Relaxed structures from a DFT study of these cases:
- the reaction Ti(HCOO)* + HCOOH(g) → Ti(HCOO)2* + H* (on O) at a top Ti atom (originally bonded to 5 O) on bare rutile TiO2(110)
- a top Ti atom (originally bonded to 5 O) carrying 1 HCOO (the surface has 1 H on its O atoms) on bare rutile TiO2(110)
- a top Ti atom (originally bonded to 5 O) carrying 2 HCOO (the surface has 2 H on its O atoms) on bare rutile TiO2(110)

They can include metastable forms and reference structures, such as a clean host or a free molecule. Learned potentials proposed many of the starting structures, and made any amorphous part.

A slab (C2H16O82Ti36), relaxed in r2SCAN+rVV10 with the first 54 atoms held:
136
Lattice="10.9719 0 0 3.3121 10.4601 0 0 0 30" pbc="T T F"
H 0.693 0.504 6
H 3.074 2.247 6
H 5.455 3.991 6
H 7.835 5.734 6
H 10.216 7.477 6
H 12.597 9.221 6
H 6.201 1.511 6.433
O 2.484 1.582 6.391
O 4.865 3.325 6.391
H 8.581 3.255 6.433
H 10.962 4.998 6.433
O 7.245 5.068 6.391
H 2.371 6.741 6.433
O 9.626 6.812 6.391
H 4.751 8.485 6.433
O 12.007 8.555 6.391
H 7.132 10.228 6.433
O 3.415 10.299 6.391
O 6.676 0.872 7.001
O 9.057 2.615 7.001
O 11.438 4.358 7.001
O 2.846 6.102 7.001
O 5.227 7.845 7.001
O 7.608 9.588 7.001
Ti 0 0 8.27
Ti 5.486 0 8.27
O 9.032 0.152 8.27
O 4.321 1.591 8.27
Ti 2.381 1.743 8.27
Ti 7.867 1.743 8.27
O 11.413 1.895 8.27
O 6.701 3.335 8.27
Ti 4.761 3.487 8.27
Ti 10.247 3.487 8.27
O 2.821 3.639 8.27
O 9.082 5.078 8.27
Ti 1.656 5.23 8.27
Ti 7.142 5.23 8.27
O 5.202 5.382 8.27
O 11.463 6.821 8.27
Ti 4.037 6.973 8.27
Ti 9.523 6.973 8.27
O 7.583 7.125 8.27
O 2.871 8.565 8.27
Ti 6.417 8.717 8.27
Ti 11.903 8.717 8.27
O 9.963 8.869 8.27
O 5.252 10.308 8.27
O 6.676 0.872 9.538
O 9.057 2.615 9.538
O 11.438 4.358 9.538
O 2.846 6.102 9.538
O 5.227 7.845 9.538
O 7.608 9.588 9.538
O 0.035 -0.001 10.296
O 2.4 1.735 10.322
O 4.767 3.468 10.296
O 7.143 5.208 10.287
O 9.543 6.962 10.283
O 11.942 8.717 10.286
Ti 8.32 6.079 11.424
Ti 10.759 7.856 11.424
O 8.643 0.708 11.533
O 7.121 2.762 11.545
O 2.419 4.205 11.546
Ti 5.886 4.296 11.464
O 9.494 4.515 11.534
O 4.803 5.942 11.542
O 11.891 6.265 11.534
O 7.184 7.665 11.522
O 9.581 9.415 11.521
Ti 13.193 9.639 11.463
Ti 1.265 0.917 11.625
Ti 6.687 0.861 11.582
O 4.762 1.016 11.565
O 11.001 2.455 11.555
Ti 3.528 2.555 11.622
Ti 9.067 2.606 11.582
Ti 2.864 6.078 11.606
Ti 5.229 7.849 11.605
O 3.3 7.989 11.554
O 5.684 9.726 11.558
Ti 11.447 4.358 11.659
Ti 7.619 9.568 11.66
O 7.159 5.246 12.813
O 9.537 6.969 12.815
O 11.915 8.692 12.812
O 2.396 1.738 12.85
O 4.767 3.517 12.856
O 3.335 10.42 12.855
O 6.714 0.839 13.503
O 9.054 2.622 13.503
O 11.437 4.403 13.516
O 2.853 6.07 13.536
O 5.255 7.853 13.536
O 7.645 9.52 13.515
Ti 7.138 5.219 14.589
Ti 9.537 6.966 14.593
Ti 11.942 8.709 14.589
O 4.311 1.582 14.735
O 11.455 1.885 14.738
Ti 0.022 0.034 14.762
Ti 5.587 0.026 14.812
Ti 4.772 3.439 14.76
Ti 10.18 3.439 14.811
O 9.033 0.101 14.858
O 6.733 3.365 14.853
O 9.078 5.104 14.917
Ti 1.726 5.292 14.896
O 5.259 5.362 14.914
O 2.847 8.565 14.91
Ti 6.376 8.637 14.896
O 10.002 8.823 14.923
Ti 7.883 1.734 14.983
O 2.819 3.571 15.016
O 11.446 6.834 14.954
Ti 4.052 6.963 15.001
O 7.633 7.092 14.958
O 5.287 10.355 15.012
Ti 2.402 1.733 15.299
O 6.639 0.886 16.026
O 9.126 2.582 16.026
O 11.416 4.36 16.109
O 2.856 6.075 16.062
O 5.249 7.853 16.063
O 7.661 9.568 16.107
O 10.881 0.186 16.82
O 4.891 3.281 16.82
H 11.762 3.775 16.802
H 7.32 10.149 16.805
O 3.549 1.507 17.097
O 1.25 1.961 17.097
C 11.312 1.167 17.466
C 4.458 2.301 17.466
H 10.869 1.359 18.452
H 4.899 2.11 18.453

A slab (C2H16O82Ti36), relaxed in r2SCAN+rVV10 with the first 54 atoms held:
136
Lattice="10.9719 0 0 3.3121 10.4601 0 0 0 30" pbc="T T F"
H 0.693 0.504 6
H 3.074 2.247 6
H 5.455 3.991 6
H 7.835 5.734 6
H 10.216 7.477 6
H 12.597 9.221 6
H 6.201 1.511 6.433
O 2.484 1.582 6.391
O 4.865 3.325 6.391
H 8.581 3.255 6.433
H 10.962 4.998 6.433
O 7.245 5.068 6.391
H 2.371 6.741 6.433
O 9.626 6.812 6.391
H 4.751 8.485 6.433
O 12.007 8.555 6.391
H 7.132 10.228 6.433
O 3.415 10.299 6.391
O 6.676 0.872 7.001
O 9.057 2.615 7.001
O 11.438 4.358 7.001
O 2.846 6.102 7.001
O 5.227 7.845 7.001
O 7.608 9.588 7.001
Ti 0 0 8.27
Ti 5.486 0 8.27
O 9.032 0.152 8.27
O 4.321 1.591 8.27
Ti 2.381 1.743 8.27
Ti 7.867 1.743 8.27
O 11.413 1.895 8.27
O 6.701 3.335 8.27
Ti 4.761 3.487 8.27
Ti 10.247 3.487 8.27
O 2.821 3.639 8.27
O 9.082 5.078 8.27
Ti 1.656 5.23 8.27
Ti 7.142 5.23 8.27
O 5.202 5.382 8.27
O 11.463 6.821 8.27
Ti 4.037 6.973 8.27
Ti 9.523 6.973 8.27
O 7.583 7.125 8.27
O 2.871 8.565 8.27
Ti 6.417 8.717 8.27
Ti 11.903 8.717 8.27
O 9.963 8.869 8.27
O 5.252 10.308 8.27
O 6.676 0.872 9.538
O 9.057 2.615 9.538
O 11.438 4.358 9.538
O 2.846 6.102 9.538
O 5.227 7.845 9.538
O 7.608 9.588 9.538
O 0.03 0.001 10.293
O 2.403 1.736 10.315
O 4.768 3.47 10.296
O 7.147 5.207 10.289
O 9.544 6.965 10.286
O 11.937 8.717 10.289
Ti 8.326 6.07 11.426
Ti 10.755 7.858 11.433
O 8.624 0.703 11.545
Ti 6.671 0.878 11.543
O 11.01 2.462 11.546
O 7.124 2.757 11.549
Ti 5.886 4.292 11.464
O 9.504 4.517 11.538
O 4.804 5.933 11.546
O 11.878 6.26 11.544
O 7.192 7.667 11.528
O 9.581 9.423 11.526
Ti 13.183 9.647 11.459
Ti 1.286 0.901 11.61
O 4.76 1.012 11.555
Ti 3.517 2.574 11.633
O 2.417 4.206 11.557
Ti 11.445 4.343 11.582
Ti 5.234 7.828 11.571
O 3.304 8.004 11.552
O 5.682 9.724 11.564
Ti 9.076 2.596 11.679
Ti 2.849 6.1 11.663
Ti 7.628 9.571 11.669
O 2.396 1.736 12.836
O 7.185 5.218 12.813
O 9.536 6.974 12.824
O 11.899 8.714 12.817
O 10.958 0.016 12.851
O 4.803 3.461 12.859
O 6.667 0.863 13.539
O 9.07 2.612 13.536
O 11.417 4.362 13.518
O 2.846 6.11 13.524
O 5.257 7.819 13.503
O 7.673 9.555 13.526
Ti 7.169 5.19 14.589
Ti 9.523 6.992 14.602
Ti 11.936 8.738 14.595
Ti 0.065 0.01 14.741
Ti 4.711 3.522 14.77
O 2.838 3.594 14.782
O 5.266 5.373 14.847
Ti 6.347 8.633 14.818
O 5.273 10.326 14.77
Ti 5.549 0.019 14.91
O 9.041 0.12 14.913
Ti 7.811 1.712 14.878
O 6.744 3.363 14.911
Ti 10.355 3.573 14.884
O 11.445 6.865 14.949
O 7.624 7.085 14.926
O 2.84 8.56 14.857
O 4.264 1.574 15.037
O 11.485 1.881 15.014
O 9.083 5.104 14.959
Ti 1.672 5.275 14.956
Ti 4.03 6.962 14.98
O 9.981 8.833 14.958
Ti 2.407 1.743 15.385
O 6.684 0.873 16.039
O 11.462 4.368 16.043
O 5.228 7.888 16.03
O 9.094 2.584 16.141
O 2.885 6.057 16.068
O 7.617 9.534 16.126
H 9.51 2.007 16.793
O 4.676 3.663 16.818
H 7.151 10.012 16.83
O 3.407 10.328 16.834
O 2.22 0.506 17.148
O 2.633 2.8 17.142
C 3.637 3.468 17.496
C 4.476 10.37 17.49
H 3.596 3.913 18.497
H 4.498 9.851 18.457

A slab (C2H16O82Ti36), relaxed in r2SCAN+rVV10 with the first 54 atoms held:
136
Lattice="10.9719 0 0 3.3121 10.4601 0 0 0 30" pbc="T T F"
H 0.693 0.504 6
H 3.074 2.247 6
H 5.455 3.991 6
H 7.835 5.734 6
H 10.216 7.477 6
H 12.597 9.221 6
H 6.201 1.511 6.433
O 2.484 1.582 6.391
O 4.865 3.325 6.391
H 8.581 3.255 6.433
H 10.962 4.998 6.433
O 7.245 5.068 6.391
H 2.371 6.741 6.433
O 9.626 6.812 6.391
H 4.751 8.485 6.433
O 12.007 8.555 6.391
H 7.132 10.228 6.433
O 3.415 10.299 6.391
O 6.676 0.872 7.001
O 9.057 2.615 7.001
O 11.438 4.358 7.001
O 2.846 6.102 7.001
O 5.227 7.845 7.001
O 7.608 9.588 7.001
Ti 0 0 8.27
Ti 5.486 0 8.27
O 9.032 0.152 8.27
O 4.321 1.591 8.27
Ti 2.381 1.743 8.27
Ti 7.867 1.743 8.27
O 11.413 1.895 8.27
O 6.701 3.335 8.27
Ti 4.761 3.487 8.27
Ti 10.247 3.487 8.27
O 2.821 3.639 8.27
O 9.082 5.078 8.27
Ti 1.656 5.23 8.27
Ti 7.142 5.23 8.27
O 5.202 5.382 8.27
O 11.463 6.821 8.27
Ti 4.037 6.973 8.27
Ti 9.523 6.973 8.27
O 7.583 7.125 8.27
O 2.871 8.565 8.27
Ti 6.417 8.717 8.27
Ti 11.903 8.717 8.27
O 9.963 8.869 8.27
O 5.252 10.308 8.27
O 6.676 0.872 9.538
O 9.057 2.615 9.538
O 11.438 4.358 9.538
O 2.846 6.102 9.538
O 5.227 7.845 9.538
O 7.608 9.588 9.538
O 2.398 1.733 10.316
O 4.772 3.468 10.296
O 7.146 5.21 10.289
O 9.543 6.96 10.285
O 11.943 8.716 10.287
O 3.349 10.455 10.296
Ti 8.322 6.078 11.429
Ti 10.75 7.868 11.426
O 8.647 0.712 11.534
O 11 2.454 11.549
Ti 9.067 2.597 11.528
O 2.416 4.203 11.543
Ti 5.886 4.294 11.465
O 9.494 4.511 11.537
O 4.804 5.938 11.548
O 11.889 6.262 11.54
O 7.192 7.672 11.528
O 9.574 9.41 11.525
Ti 13.2 9.631 11.462
Ti 1.263 0.928 11.624
O 4.754 1.008 11.563
Ti 3.525 2.559 11.624
O 7.131 2.769 11.554
Ti 2.862 6.08 11.599
O 3.298 7.987 11.566
Ti 7.604 9.577 11.569
O 5.691 9.726 11.563
Ti 6.686 0.861 11.666
Ti 11.445 4.367 11.659
Ti 5.236 7.838 11.686
O 2.398 1.737 12.837
O 7.165 5.249 12.817
O 9.541 6.97 12.822
O 11.908 8.699 12.808
O 4.766 3.509 12.856
O 3.333 10.428 12.861
O 6.705 0.851 13.517
O 9.073 2.607 13.506
O 11.434 4.386 13.521
O 2.855 6.057 13.535
O 7.64 9.526 13.513
O 5.257 7.847 13.552
Ti 7.147 5.225 14.593
Ti 9.562 6.948 14.6
Ti 11.931 8.73 14.584
Ti 0.054 0.021 14.763
O 4.324 1.585 14.78
O 11.467 1.891 14.776
O 6.737 3.342 14.843
Ti 10.233 3.444 14.815
Ti 4.775 3.453 14.765
Ti 8.712 10.387 14.807
O 9.017 0.103 14.865
Ti 7.947 1.786 14.875
O 9.095 5.09 14.913
Ti 1.759 5.306 14.901
O 5.273 5.357 14.906
O 11.46 6.827 14.949
O 2.851 8.568 14.909
O 2.819 3.557 15.033
Ti 4.078 6.994 15.007
O 7.645 7.067 14.979
Ti 6.446 8.67 15.013
O 10.018 8.819 14.955
O 5.273 10.362 15.028
Ti 2.415 1.735 15.395
O 9.116 2.573 16.006
O 7.664 9.583 16.036
O 6.665 0.886 16.12
O 11.425 4.36 16.123
O 2.874 6.075 16.066
O 5.25 7.837 16.099
O 10.832 0.159 16.825
H 7.02 0.355 16.839
O 4.929 3.35 16.813
H 11.76 3.784 16.828
O 3.507 1.65 17.143
O 1.198 1.928 17.154
C 11.256 1.128 17.493
C 4.436 2.419 17.493
H 10.798 1.304 18.476
H 4.843 2.259 18.5

A slab (C2H16O82Ti36), relaxed in r2SCAN+rVV10 with the first 54 atoms held:
136
Lattice="10.9719 0 0 3.3121 10.4601 0 0 0 30" pbc="T T F"
H 0.693 0.504 6
H 3.074 2.247 6
H 5.455 3.991 6
H 7.835 5.734 6
H 10.216 7.477 6
H 12.597 9.221 6
H 6.201 1.511 6.433
O 2.484 1.582 6.391
O 4.865 3.325 6.391
H 8.581 3.255 6.433
H 10.962 4.998 6.433
O 7.245 5.068 6.391
H 2.371 6.741 6.433
O 9.626 6.812 6.391
H 4.751 8.485 6.433
O 12.007 8.555 6.391
H 7.132 10.228 6.433
O 3.415 10.299 6.391
O 6.676 0.872 7.001
O 9.057 2.615 7.001
O 11.438 4.358 7.001
O 2.846 6.102 7.001
O 5.227 7.845 7.001
O 7.608 9.588 7.001
Ti 0 0 8.27
Ti 5.486 0 8.27
O 9.032 0.152 8.27
O 4.321 1.591 8.27
Ti 2.381 1.743 8.27
Ti 7.867 1.743 8.27
O 11.413 1.895 8.27
O 6.701 3.335 8.27
Ti 4.761 3.487 8.27
Ti 10.247 3.487 8.27
O 2.821 3.639 8.27
O 9.082 5.078 8.27
Ti 1.656 5.23 8.27
Ti 7.142 5.23 8.27
O 5.202 5.382 8.27
O 11.463 6.821 8.27
Ti 4.037 6.973 8.27
Ti 9.523 6.973 8.27
O 7.583 7.125 8.27
O 2.871 8.565 8.27
Ti 6.417 8.717 8.27
Ti 11.903 8.717 8.27
O 9.963 8.869 8.27
O 5.252 10.308 8.27
O 6.676 0.872 9.538
O 9.057 2.615 9.538
O 11.438 4.358 9.538
O 2.846 6.102 9.538
O 5.227 7.845 9.538
O 7.608 9.588 9.538
O 2.406 1.739 10.298
O 4.781 3.457 10.3
O 7.146 5.201 10.293
O 9.544 6.952 10.287
O 11.946 8.713 10.293
O 3.347 10.436 10.293
Ti 8.314 6.064 11.434
Ti 10.748 7.855 11.421
O 8.657 0.714 11.523
O 11.005 2.459 11.534
Ti 9.058 2.592 11.519
Ti 5.879 4.284 11.479
O 9.497 4.508 11.541
O 4.797 5.925 11.528
Ti 2.872 6.062 11.55
O 11.893 6.26 11.544
O 7.204 7.673 11.53
O 9.574 9.401 11.521
Ti 13.204 9.614 11.476
Ti 1.256 0.938 11.573
O 4.767 1.006 11.578
Ti 3.538 2.536 11.647
O 7.14 2.76 11.577
O 2.418 4.199 11.552
O 3.298 7.991 11.581
Ti 7.607 9.57 11.587
O 5.69 9.719 11.577
Ti 6.702 0.838 11.69
Ti 11.443 4.362 11.671
Ti 5.243 7.834 11.694
O 2.4 1.696 12.803
O 7.169 5.239 12.821
O 9.545 6.961 12.829
O 11.892 8.71 12.818
O 10.964 0.033 12.867
O 4.765 3.498 12.872
O 6.765 0.799 13.527
O 9.101 2.603 13.525
O 11.424 4.373 13.531
O 2.869 6.072 13.517
O 5.291 7.779 13.531
O 7.667 9.548 13.532
H 2.372 0.474 14.175
Ti 7.101 5.213 14.603
Ti 9.544 6.964 14.605
Ti 11.925 8.73 14.592
Ti 4.745 3.332 14.791
Ti 10.148 3.489 14.83
Ti 1.768 5.375 14.831
O 2.859 8.567 14.822
O 5.284 10.257 14.762
Ti 3.32 10.455 14.758
O 9.047 0.104 14.895
O 4.547 1.595 14.916
Ti 7.928 1.778 14.907
O 6.748 3.34 14.866
O 5.299 5.396 14.913
Ti 8.734 10.378 14.878
O 2.82 3.622 15.017
O 9.114 5.106 14.984
O 11.46 6.829 14.965
Ti 4.112 6.977 14.991
O 7.655 7.063 14.977
Ti 6.471 8.657 15.015
O 10.025 8.807 14.97
O 11.42 1.892 15.056
O 9.054 2.617 16.03
O 2.875 6.111 16.045
O 11.561 4.197 16.149
O 5.23 7.894 16.093
O 7.64 9.584 16.073
O 6.753 0.832 16.175
Ti 1.659 2.787 16.203
H 6.321 1.404 16.822
O 3.325 10.225 16.816
O 4.959 3.554 16.865
O 1.339 1.393 17.603
C 0.596 0.377 17.726
O 2.892 3.367 17.705
C 4.104 3.687 17.771
H 4.449 4.105 18.726
H 0.463 0.003 18.75
